Relaxed structures from a DFT study of a 4-layer stack of MoSe2 in AbA BcB CaC AcA stacking; sites lettered from the bottom, anions in capitals

They can include metastable forms, forms that only their symmetry keeps from distorting, and reference structures, such as a clean host or a free molecule. Many lattices were held, and may come from another functional.

A free-standing sheet (4 Mo and 8 Se atoms), relaxed in r2SCAN+rVV10:
12
Lattice="2.8598 -1.6511 0 2.8598 1.6511 0 0 0 37" pbc="T T F"
Se 0 0 6.982
Mo 1.907 0 8.642
Se 0 0 10.304
Se 1.907 0 13.555
Mo 3.813 0 15.215
Se 1.907 0 16.877
Se 3.813 0 20.122
Mo 0 0 21.782
Se 3.813 0 23.444
Se 0 0 26.698
Mo 3.813 0 28.36
Se 0 0 30.021

A free-standing sheet (4 Mo and 8 Se atoms), relaxed in rev-vdW-DF2:
12
Lattice="2.8525 -1.6469 0 2.8525 1.6469 0 0 0 38" pbc="T T F"
Se 0 0 7.55
Mo 1.902 0 9.228
Se 0 0 10.909
Se 1.902 0 14.061
Mo 3.803 0 15.74
Se 1.902 0 17.421
Se 3.803 0 20.575
Mo 0 0 22.254
Se 3.803 0 23.935
Se 0 0 27.096
Mo 3.803 0 28.777
Se 0 0 30.455

A free-standing sheet (4 Mo and 8 Se atoms), relaxed in optB86b-vdW:
12
Lattice="2.8502 -1.6456 0 2.8502 1.6456 0 0 0 38" pbc="T T F"
Se 0 0 7.528
Mo 1.9 0 9.206
Se 0 0 10.887
Se 1.9 0 14.054
Mo 3.8 0 15.733
Se 1.9 0 17.415
Se 3.8 0 20.582
Mo 0 0 22.262
Se 3.8 0 23.944
Se 0 0 27.116
Mo 3.8 0 28.798
Se 0 0 30.476

A free-standing sheet (4 Mo and 8 Se atoms), relaxed in LDA:
12
Lattice="2.8095 -1.6221 0 2.8095 1.6221 0 0 0 37" pbc="T T F"
Se 0 0 7.281
Mo 1.873 0 8.942
Se 0 0 10.607
Se 1.873 0 13.648
Mo 3.746 0 15.31
Se 1.873 0 16.976
Se 3.746 0 20.022
Mo 0 0 21.684
Se 3.746 0 23.35
Se 0 0 26.396
Mo 3.746 0 28.062
Se 0 0 29.723
